Relaxed structures from a DFT study of gaseous HfF2(NH3); name: amminedifluorohafnium

They can include metastable forms and fragments. An ion may have rearranged or come apart. Learned potentials proposed many of the starting structures.

The neutral form of HfF2(NH3) (2 F, 3 H, 1 Hf and 1 N atoms, singlet), relaxed in ωB97X-D3(BJ):
7
pbc="F F F"
Hf -1.02 0.723 0.386
F -1.381 -1.113 0.775
F -2.38 1.977 0.865
N 0.981 -0.248 -0.425
H 1.4 -0.754 0.357
H 0.708 -0.937 -1.128
H 1.691 0.353 -0.83

The cation of HfF2(NH3) (2 F, 3 H, 1 Hf and 1 N atoms, charge +1, doublet), relaxed in ωB97X-D3(BJ):
7
pbc="F F F"
Hf -1.042 0.158 0.639
F -2.159 -1.31 0.943
F -1.528 1.877 1.19
N 0.926 -0.141 -0.541
H 1.259 0.711 -0.999
H 1.698 -0.456 0.053
H 0.846 -0.84 -1.284

The anion of HfF2(NH3) (2 F, 3 H, 1 Hf and 1 N atoms, charge -1, doublet), relaxed in ωB97X-D3(BJ):
7
pbc="F F F"
Hf 1.655 0.352 -1.457
F 1.85 0.579 -3.41
F 1.561 0.129 0.521
N -1.377 -0.326 1.366
H -1.579 -1.051 0.684
H -1.745 0.531 0.963
H -0.365 -0.214 1.332
